Relaxed structures from a DFT study of the reaction O2* → 2 O* on Rh(111) precovered with 3.0 CH2CHCH2 per nm²

They can include metastable forms and reference structures, such as a clean host or a free molecule. Learned potentials proposed many of the starting structures, and made any amorphous part.

A slab (C9H15Rh64), relaxed in rev-vdW-DF2 with the first 32 atoms held:
88
Lattice="10.7803 0 0 -5.3901 9.336 0 0 0 22.5" pbc="T T F"
Rh 0 1.556 6
Rh 2.695 1.556 6
Rh 5.39 1.556 6
Rh 8.085 1.556 6
Rh -1.347 3.89 6
Rh 1.347 3.89 6
Rh 4.043 3.89 6
Rh 6.738 3.89 6
Rh -2.695 6.224 6
Rh 0 6.224 6
Rh 2.695 6.224 6
Rh 5.39 6.224 6
Rh -4.043 8.558 6
Rh -1.348 8.558 6
Rh 1.348 8.558 6
Rh 4.043 8.558 6
Rh 1.347 0.778 8.2
Rh 4.043 0.778 8.2
Rh 6.738 0.778 8.2
Rh 9.433 0.778 8.2
Rh 0 3.112 8.2
Rh 2.695 3.112 8.2
Rh 5.39 3.112 8.2
Rh 8.085 3.112 8.2
Rh -1.347 5.446 8.2
Rh 1.347 5.446 8.2
Rh 4.043 5.446 8.2
Rh 6.738 5.446 8.2
Rh -2.695 7.78 8.2
Rh 0 7.78 8.2
Rh 2.695 7.78 8.2
Rh 5.39 7.78 8.2
Rh 8.079 0.009 10.343
Rh -0.002 0.016 10.368
Rh 2.702 0.01 10.365
Rh 5.377 0.007 10.383
Rh -1.352 2.344 10.386
Rh 1.35 2.331 10.365
Rh 4.04 2.345 10.4
Rh 6.714 2.33 10.383
Rh -0.012 4.667 10.366
Rh 2.69 4.67 10.393
Rh 5.38 4.662 10.367
Rh 8.089 4.655 10.392
Rh -1.347 7.015 10.371
Rh 1.352 6.993 10.376
Rh 4.031 7 10.365
Rh 6.727 7 10.366
Rh 8.063 1.549 12.503
Rh 2.659 1.575 12.51
Rh 1.327 3.904 12.499
Rh 6.715 3.901 12.518
Rh -2.714 6.247 12.518
Rh -0.025 6.236 12.502
Rh 5.407 6.252 12.512
Rh -4.056 8.567 12.52
Rh 1.362 8.555 12.498
Rh 4.035 8.581 12.498
Rh -0.02 1.544 12.639
Rh 4.018 3.914 12.637
Rh -1.356 8.551 12.621
Rh 5.392 1.546 12.727
Rh -1.372 3.909 12.724
Rh 2.683 6.258 12.717
C 4.545 0.925 14.736
C -0.257 1.869 14.707
C -0.448 3.313 14.717
C 3.779 4.323 14.699
C 3.596 5.77 14.699
C -1.169 8.84 14.699
C 5.869 1.44 14.813
C -1.705 3.972 14.831
C 2.343 6.435 14.817
H 4.503 6.377 14.848
H 0.453 3.92 14.88
H 6.686 0.738 15.016
H 3.717 1.611 14.951
H -0.367 8.173 15.047
H 9.658 1.285 15.052
H 8.2 3.374 15.107
H 2.909 3.758 15.066
H 1.463 5.861 15.127
H 2.335 7.48 15.141
H -2.147 8.58 15.125
H 0.685 1.523 15.152
H 6.029 2.442 15.219
H 4.717 3.997 15.166
H -1.73 5.007 15.183
